Relaxed structures: P21/m TiS3(001) on P2/c InTaO4(010)

3 cells of TiS3(001) on 2 of InTaO4(010), with [100] along [100]; the film is strained by +1.4% and −3.3% in the plane and +0.5% along its normal. The learned potential PET-MAD placed the film on the substrate, for up to three pairs of terminations. DFT then relaxed up to 6 Å on each side of the interface, with the rest of the substrate held and the rest of the film rigid, and the same atoms of each slab alone.

The interface (16 In, 64 O, 54 S, 16 Ta and 18 Ti atoms), relaxed in r2SCAN+rVV10:
168
Lattice="4.8373 0 0 0.2394 10.3214 0 0 0 61.44" pbc="T T F"
O 3.59 0.309 6.91
O 1.304 2.278 6.91
O 3.709 5.47 6.91
O 1.424 7.439 6.91
In 4.924 3.875 7.447
In 5.044 9.036 7.447
Ta 2.445 1.293 8.029
Ta 2.565 6.453 8.029
O 3.54 2.853 8.548
O 1.474 4.894 8.548
O 3.66 8.014 8.548
O 1.594 10.054 8.548
O 3.467 0.305 9.696
O 1.427 2.276 9.695
O 3.587 5.466 9.696
O 1.546 7.436 9.695
Ta 2.508 3.87 10.143
Ta 2.628 9.031 10.143
In 0.03 1.29 10.949
In 0.149 6.451 10.949
O 3.743 3.086 11.323
O 1.271 4.654 11.322
O 3.863 8.247 11.323
O 1.391 9.814 11.322
O 3.685 0.511 12.677
O 1.212 2.07 12.677
O 3.805 5.671 12.677
O 1.331 7.23 12.677
In 0.09 3.87 13.018
In 0.21 9.031 13.018
Ta 2.449 1.29 13.878
Ta 2.568 6.451 13.878
O 3.526 2.906 14.29
O 1.491 4.835 14.29
O 3.645 8.067 14.29
O 1.611 9.996 14.29
O 3.466 0.326 15.47
O 1.431 2.255 15.47
O 3.585 5.486 15.47
O 1.551 7.415 15.47
Ta 2.508 3.87 15.882
Ta 2.628 9.031 15.882
In 0.03 1.29 16.742
In 0.15 6.451 16.742
O 3.745 3.091 17.083
O 1.272 4.65 17.083
O 3.865 8.252 17.083
O 1.391 9.811 17.083
O 3.685 0.511 18.459
O 1.212 2.07 18.459
O 3.805 5.671 18.459
O 1.331 7.23 18.459
In 0.09 3.87 18.799
In 0.21 9.031 18.799
Ta 2.449 1.29 19.659
Ta 2.568 6.451 19.659
O 3.526 2.906 20.071
O 1.491 4.835 20.071
O 3.645 8.067 20.071
O 1.611 9.996 20.071
O 3.466 0.326 21.252
O 1.431 2.255 21.252
O 3.585 5.486 21.252
O 1.551 7.415 21.252
Ta 2.508 3.87 21.664
Ta 2.628 9.031 21.664
In 0.03 1.29 22.523
In 0.15 6.451 22.523
O 3.745 3.091 22.865
O 1.272 4.65 22.865
O 3.865 8.252 22.865
O 1.391 9.811 22.865
O 3.686 0.502 24.224
O 1.217 2.066 24.224
O 3.803 5.674 24.224
O 1.331 7.233 24.229
In 0.096 3.872 24.582
In 0.212 9.03 24.591
Ta 2.452 1.284 25.412
Ta 2.572 6.456 25.415
O 3.534 2.886 25.825
O 1.5 4.847 25.838
O 3.635 8.064 25.847
O 1.611 10.006 25.855
O 3.495 0.279 27.014
O 1.423 2.293 26.997
O 3.626 5.451 26.991
O 1.519 7.45 27.021
Ta 2.525 3.873 27.471
Ta 2.627 9.024 27.502
In 0.048 1.294 28.157
In 0.155 6.422 28.196
O 3.689 2.935 28.589
O 1.401 4.814 28.629
O 3.763 8.048 28.632
O 1.499 10.002 28.647
S 4.633 5.623 31.154
S 4.652 2.062 31.287
S 2.625 2.233 31.392
S 4.824 9.018 31.378
S 2.796 9.108 31.382
S 2.619 5.685 31.476
Ti 3.701 3.9 32.818
Ti 3.764 7.362 32.846
Ti 3.609 0.445 32.858
S 1.192 0.461 33.785
S 1.271 3.903 33.761
S 1.345 7.347 33.782
S 3.656 2.196 34.606
S 3.741 5.612 34.6
S 3.806 9.06 34.633
Ti 1.231 2.182 35.548
Ti 1.311 5.623 35.548
Ti 1.391 9.063 35.548
S 2.207 0.415 37.035
S 0.182 0.517 37.047
S 2.287 3.855 37.035
S 0.262 3.958 37.047
S 2.367 7.296 37.035
S 0.342 7.398 37.047
S 3.55 2.138 40.113
S 1.525 2.222 40.14
S 3.629 5.578 40.113
S 1.605 5.662 40.14
S 3.709 9.018 40.113
S 1.684 9.103 40.14
Ti 2.505 0.46 41.619
Ti 2.585 3.901 41.619
Ti 2.665 7.341 41.619
S 0.086 0.462 42.557
S 0.166 3.903 42.557
S 0.245 7.343 42.557
S 2.546 2.18 43.391
S 2.626 5.62 43.391
S 2.705 9.061 43.391
Ti 0.129 2.182 44.331
Ti 0.209 5.623 44.331
Ti 0.288 9.063 44.331
S 1.105 0.415 45.818
S 3.917 0.517 45.83
S 1.185 3.855 45.818
S 3.997 3.958 45.83
S 1.264 7.296 45.818
S 4.077 7.398 45.83
S 2.447 2.138 48.896
S 0.422 2.222 48.923
S 2.527 5.578 48.896
S 0.502 5.662 48.923
S 2.607 9.018 48.896
S 0.582 9.103 48.923
Ti 1.403 0.46 50.402
Ti 1.483 3.901 50.402
Ti 1.562 7.341 50.402
S 3.823 0.46 51.339
S 3.903 3.901 51.339
S 3.982 7.341 51.339
S 1.443 2.179 52.16
S 1.523 5.62 52.16
S 1.603 9.06 52.16
Ti 3.862 2.182 53.1
Ti 3.941 5.622 53.1
Ti 4.021 9.062 53.1
S 4.829 0.427 54.59
S 2.804 0.494 54.58
S 2.883 3.934 54.58
S 4.908 3.868 54.59
S 4.988 7.308 54.59
S 2.963 7.375 54.58

The strained slab of P21/m TiS3(001) alone (54 S and 18 Ti atoms), relaxed in r2SCAN+rVV10:
72
Lattice="4.8373 0 0 0.2394 10.3214 0 0 0 38.4" pbc="T T F"
S 4.679 2.145 7.568
S 2.646 2.221 7.577
S 4.757 5.586 7.567
S 2.724 5.661 7.578
S 4.841 9.026 7.573
S 2.808 9.101 7.572
Ti 3.625 0.463 9.066
Ti 3.705 3.903 9.066
Ti 3.785 7.343 9.066
S 1.206 0.463 10.003
S 1.286 3.903 10.003
S 1.366 7.344 10.003
S 3.666 2.183 10.838
S 3.746 5.623 10.838
S 3.825 9.064 10.838
Ti 1.247 2.182 11.774
Ti 1.326 5.622 11.774
Ti 1.406 9.063 11.774
S 2.223 0.414 13.261
S 0.198 0.517 13.273
S 2.302 3.855 13.261
S 0.277 3.957 13.273
S 2.382 7.295 13.261
S 0.357 7.398 13.273
S 3.565 2.137 16.339
S 3.645 5.578 16.339
S 3.724 9.018 16.339
S 1.54 2.222 16.366
S 1.62 5.662 16.366
S 1.7 9.103 16.366
Ti 2.521 0.46 17.845
Ti 2.6 3.901 17.845
Ti 2.68 7.341 17.845
S 0.101 0.462 18.783
S 0.181 3.903 18.783
S 0.261 7.343 18.783
S 2.561 2.18 19.617
S 2.641 5.62 19.617
S 2.721 9.061 19.617
Ti 0.144 2.182 20.557
Ti 0.224 5.622 20.557
Ti 0.304 9.063 20.557
S 1.12 0.414 22.044
S 1.2 3.855 22.044
S 1.28 7.295 22.044
S 3.932 0.517 22.056
S 4.012 3.957 22.056
S 4.092 7.398 22.056
S 2.462 2.137 25.122
S 0.438 2.222 25.149
S 2.542 5.578 25.122
S 0.517 5.662 25.149
S 2.622 9.018 25.122
S 0.597 9.103 25.149
Ti 1.418 0.46 26.628
Ti 1.498 3.901 26.628
Ti 1.578 7.341 26.628
S 3.838 0.46 27.565
S 3.918 3.901 27.565
S 3.998 7.341 27.565
S 1.458 2.179 28.386
S 1.538 5.619 28.386
S 1.618 9.06 28.386
Ti 3.877 2.181 29.326
Ti 3.957 5.622 29.326
Ti 4.037 9.062 29.326
S 4.844 0.427 30.817
S 2.819 0.493 30.806
S 2.899 3.934 30.806
S 4.924 3.867 30.817
S 5.003 7.308 30.817
S 2.978 7.374 30.806
